Relaxed crystal structures

NdH2Br (R-3m), relaxed in r2SCAN+rVV10:
{"group": "R-3m", "cell": {"a": 3.919, "c": 31.372}, "sites": [["Nd", "6c", 0, 0, 0.113], ["H", "6c", 0, 0, 0.1874], ["H", "6c", 0, 0, 0.4533], ["Br", "6c", 0, 0, 0.2833]]}

PrH2I (R-3m), relaxed in r2SCAN+rVV10:
{"group": "R-3m", "cell": {"a": 4.04, "c": 33.954}, "sites": [["Pr", "6c", 0, 0, 0.1171], ["H", "6c", 0, 0, 0.1869], ["H", "6c", 0, 0, 0.4556], ["I", "6c", 0, 0, 0.2818]]}

NdH2Cl (R-3m), relaxed in r2SCAN+rVV10:
{"group": "R-3m", "cell": {"a": 3.879, "c": 29.648}, "sites": [["Nd", "6c", 0, 0, 0.1095], ["H", "6c", 0, 0, 0.1878], ["H", "6c", 0, 0, 0.451], ["Cl", "6c", 0, 0, 0.2843]]}

HoH2Cl (R-3m), relaxed in r2SCAN+rVV10:
{"group": "R-3m", "cell": {"a": 3.655, "c": 29.073}, "sites": [["Ho", "6c", 0, 0, 0.1118], ["H", "6c", 0, 0, 0.1869], ["H", "6c", 0, 0, 0.4527], ["Cl", "6c", 0, 0, 0.282]]}

SmZnPO (R-3m), relaxed in r2SCAN+rVV10:
{"group": "R-3m", "cell": {"a": 3.929, "c": 30.684}, "sites": [["Sm", "6c", 0, 0, 0.1191], ["Zn", "6c", 0, 0, 0.3039], ["P", "6c", 0, 0, 0.3863], ["O", "6c", 0, 0, 0.1948]]}
